Relaxed surfaces of Zn2CdMgS4 (I-4)

Miller indices refer to the conventional cell with roughly a = 5.6 Å, c = 11.1 Å. A slab's termination, or an adsorbate's site, needn't be the most stable one. Unless it was free, the lattice is the bulk crystal's, which may come from another functional.

A (102) slab (6 Cd, 6 Mg, 24 S and 12 Zn atoms), relaxed in r2SCAN+rVV10 with the first 16 atoms held:
48
Lattice="5.5832 0 0 0 15.6725 0 0 0 24.3552" pbc="T T F"
S 1.355 0.088 11.108
S 1.525 3.892 11.118
Zn 2.792 1.929 11.172
Zn 2.792 5.847 11.172
Mg 2.792 9.765 11.172
S 1.267 11.67 11.175
Cd 2.792 13.684 11.172
S 1.437 7.74 11.289
S 4.058 1.845 13.134
Cd 0 3.858 13.131
S 4.147 5.935 13.067
Zn 0 7.776 13.131
S 4.316 9.739 13.076
Zn 0 11.695 13.131
Mg 0 15.613 13.131
S 4.228 13.587 13.248
S 1.293 4.098 7.096
S 1.496 7.868 7.052
S 1.212 15.627 7.139
S 1.292 11.668 7.22
Cd 2.447 2.01 7.646
Mg 2.484 13.681 7.605
Zn 2.432 5.932 7.701
Zn 2.438 9.8 7.693
Cd 0.056 7.858 9.122
Zn 0.053 15.66 9.133
Mg 0.019 3.929 9.153
S 4.101 5.847 9.245
S 4.162 9.909 9.173
Zn 0.029 11.757 9.15
S 4.324 13.714 9.154
S 4.269 1.888 9.337
S 1.396 11.773 15.016
S 1.538 15.583 15.041
Mg 2.806 5.784 15.148
S 1.304 7.697 15.061
Zn 2.823 1.864 15.162
S 1.448 3.761 15.192
Cd 2.852 9.701 15.178
Zn 2.834 13.622 15.164
Zn 5.227 3.853 16.575
Zn 5.225 7.697 16.613
Mg 5.287 11.636 16.713
Cd 5.232 15.575 16.667
S 4.059 2.009 17.111
S 4.202 5.772 17.128
S 3.959 13.543 17.18
S 4.232 9.59 17.28

A (110) slab (6 Cd, 6 Mg, 24 S and 12 Zn atoms), relaxed in r2SCAN+rVV10:
48
Lattice="7.8959 0 0 0 10.9972 0 0 0 26.2238" pbc="T T F"
S 4.009 4.52 6.902
S 0.222 9.968 6.925
Zn 1.08 8.334 7.907
Mg 3.897 2.566 8.026
Zn 4.088 5.566 8.819
Zn 7.827 10.976 8.898
S 5.845 1.336 9.063
S 1.97 1.401 9.12
S 5.768 7.133 9.059
S 1.964 6.824 9.204
Cd 7.631 5.651 9.459
Cd 3.892 10.961 9.751
S 3.916 4.138 10.904
Zn 2.079 2.696 11.045
S 7.805 9.673 10.96
Mg 5.855 2.653 11.129
Zn 6.002 8.158 11.079
S 0.06 3.914 11.176
Mg 1.821 8.183 11.238
S 3.972 9.297 11.477
S 2.131 1.321 12.979
Zn 0.015 5.36 13.016
S 6.111 6.83 13.028
Cd 3.969 5.467 13.071
S 5.733 1.331 13.196
S 1.817 6.82 13.245
Zn 3.933 10.858 13.208
Cd 7.874 10.965 13.153
S 7.872 3.798 14.747
Mg 2.127 2.684 14.986
S 3.888 9.413 15.048
Zn 5.842 2.659 15.145
Mg 5.989 8.152 15.095
Zn 1.868 8.195 15.178
S 4.038 4.174 15.264
S 0.032 9.637 15.32
Cd 0.056 5.462 16.472
Cd 4.213 0.152 16.765
S 1.984 1.326 17.02
S 1.978 6.9 17.104
S 6.076 1.634 17.164
S 5.999 6.835 17.161
Zn 4.017 5.477 17.326
Zn 7.756 0.067 17.404
Mg 0.051 8.065 18.198
Zn 2.868 2.835 18.317
S 3.726 4.469 19.299
S 7.835 10.019 19.322

A (001) slab (3 Cd, 3 Mg, 12 S and 6 Zn atoms), relaxed in r2SCAN+rVV10 with the first 10 atoms held:
24
Lattice="5.5832 0 0 0 5.5832 0 0 0 30.8757" pbc="T T F"
Cd 0 0 12.689
Zn 2.792 2.792 12.689
S 1.525 1.437 14.1
S 4.058 4.147 14.1
Zn 2.792 0 15.438
Mg 0 2.792 15.438
S 4.228 1.267 16.776
S 1.355 4.316 16.776
Zn 0 0 18.187
Cd 2.792 2.792 18.187
Zn 0 0 8.331
S 1.449 1.534 8.529
S 4.134 4.049 8.529
Mg 2.792 0 9.923
Zn 0 2.792 9.915
S 4.158 1.513 11.275
S 1.425 4.07 11.275
S 1.259 1.351 19.598
S 4.324 4.232 19.598
Mg 2.792 0 20.941
Zn 0 2.792 20.967
S 3.999 1.666 22.324
S 1.584 3.918 22.324
Cd 0 0 22.66

A (103) slab (8 Cd, 8 Mg, 32 S and 16 Zn atoms), relaxed in r2SCAN+rVV10 with the first 22 atoms held:
64
Lattice="10.4003 0 0 2.9973 10.7567 0 0 0 26.6371" pbc="T T F"
S 4.317 0.112 11.351
S 5.816 5.49 11.351
Zn 7.313 3.758 11.786
Zn 8.811 9.137 11.786
S 9.443 4.571 12.271
S 10.941 9.95 12.271
Mg 11.014 2.727 12.552
Mg 12.513 8.105 12.552
S 2.822 3.695 12.927
S 4.321 9.073 12.927
Cd 4.316 1.695 13.319
Cd 5.814 7.074 13.319
S 6.675 2.529 13.661
S 8.174 7.908 13.661
Zn 8.017 0.664 14.085
Zn 9.516 6.042 14.085
S 10.221 1.365 14.415
S 11.72 6.743 14.415
Zn 2.817 5.011 14.851
Zn 4.316 10.389 14.851
S 3.448 0.446 15.335
S 4.947 5.824 15.335
S 6.767 5.515 7.333
S 5.409 0.155 7.414
Cd 6.499 9.68 7.945
S 10.346 4.257 8.14
S 11.871 9.711 8.111
Zn 8.082 4.057 8.262
Zn 9.693 9.305 8.407
Zn 1.401 2.909 9.147
S 3.563 3.431 9.05
Zn 2.657 8.168 9.132
Mg 6.533 6.621 9.339
S 4.936 8.573 9.319
Mg 5.077 1.615 9.434
S 7.332 2.465 9.843
S 8.738 7.826 9.85
Cd 10.237 5.763 10.13
Cd 8.795 0.461 10.192
S 0.765 1.247 10.599
S 2.208 6.594 10.645
Zn 3.665 4.692 10.944
Zn 5.131 10.188 11.09
Mg 8.019 9.394 15.602
Mg 6.424 3.907 15.709
S 8.701 4.898 15.949
S 10.251 10.301 15.983
Cd 10.307 3.004 16.438
Cd 11.737 8.303 16.452
S 3.726 9.12 16.693
S 2.291 3.796 16.848
Zn 5.21 7.143 17.13
Zn 3.629 1.76 17.302
Zn 7.376 1.262 17.492
Zn 9.09 6.483 17.513
S 7.387 8.006 17.482
S 5.688 2.697 17.663
Mg 0.575 0.268 18.192
Mg 2.528 5.711 18.394
S 9.296 1.861 18.462
S 10.97 7.086 18.529
S 2.686 0.662 19.203
Cd 5.711 8.976 19.211
S 4.561 6.699 19.278

A (102) slab (9 Cd, 9 Mg, 36 S and 18 Zn atoms), relaxed in r2SCAN+rVV10 with the first 24 atoms held:
72
Lattice="5.5832 0 0 0 15.6725 0 0 0 30.2317" pbc="T T F"
S 4.058 1.845 13.134
Cd 0 3.858 13.131
S 4.147 5.935 13.067
Zn 0 7.776 13.131
S 4.316 9.739 13.076
Zn 0 11.695 13.131
Mg 0 15.613 13.131
S 4.228 13.587 13.248
S 1.355 11.782 15.025
S 1.525 15.586 15.035
Zn 2.792 1.869 15.09
Mg 2.792 5.787 15.09
S 1.267 7.692 15.093
Cd 2.792 9.706 15.09
Zn 2.792 13.624 15.09
S 1.437 3.762 15.206
S 4.147 1.957 16.984
Zn 0 3.798 17.049
S 4.316 5.761 16.994
Zn 0 7.717 17.049
Mg 0 11.635 17.049
Cd 0 15.553 17.049
S 4.058 13.539 17.051
S 4.228 9.609 17.165
S 1.478 7.868 7.045
S 1.269 4.097 7.088
S 1.185 15.626 7.127
S 1.258 11.665 7.211
Cd 2.419 2.007 7.646
Mg 2.448 13.679 7.608
Zn 2.406 5.93 7.703
Zn 2.407 9.802 7.702
Mg 5.572 3.931 9.14
Cd 0.006 7.861 9.087
Zn 5.57 11.755 9.132
Zn 0.023 15.657 9.117
S 4.119 9.91 9.193
S 4.29 13.715 9.156
S 4.247 1.888 9.331
S 4.068 5.845 9.254
S 1.336 0.087 11.086
S 1.507 3.888 11.096
S 1.239 11.673 11.149
Zn 2.79 1.925 11.181
Zn 2.771 5.852 11.201
Mg 2.763 9.759 11.215
Cd 2.779 13.682 11.2
S 1.396 7.737 11.254
Mg 2.789 1.814 18.989
S 1.234 3.704 19.04
Cd 2.756 5.724 18.96
S 1.322 7.807 18.972
Zn 2.77 9.65 18.975
S 1.499 11.614 18.978
Zn 2.786 13.562 18.996
S 1.425 15.46 19.143
S 4.302 1.779 20.921
S 4.062 9.566 20.926
S 4.167 13.642 20.894
S 4.194 5.629 21.048
Mg 5.554 7.648 21.046
Zn 5.572 3.737 21.063
Cd 0.025 11.564 21.079
Zn 0.017 15.493 21.051
Zn 2.404 5.719 22.449
Cd 2.408 1.775 22.542
Zn 2.407 9.564 22.486
Mg 2.468 13.509 22.587
S 1.237 3.879 23.001
S 1.385 7.64 23.011
S 1.142 15.413 23.065
S 1.425 11.459 23.165
